Relaxed structures: NiIn with Cu on 6 of 12 Ni sites and Zn on 4 of 12 In sites

The cell and atoms relaxed within their starting symmetry. The learned potential PET-MAD chose the sites of any additives.

The crystal (Cu3In4Ni3Zn2), relaxed in r2SCAN:
{"group": "Cm", "cell": {"a": 10.378, "b": 8.483, "c": 5.119, "beta": 118.7}, "sites": [["Cu", "2a", 0.2525, 0.5, 0.4974], ["Cu", "2a", 0.2533, 0.5, 0.0113], ["Cu", "2a", 0.2534, 0, 0.4952], ["In", "2a", 0.0034, 0, 0.9987], ["In", "2a", 0.4974, 0, 0.0026], ["In", "4b", 0.1562, 0.2469, 0.6716], ["Ni", "2a", 0.2537, 0, 0.0109], ["Ni", "2a", 0.4918, 0.5, 0.4881], ["Ni", "2a", 0.4966, 0, 0.4997], ["Zn", "4b", 0.3427, 0.2468, 0.3265]]}
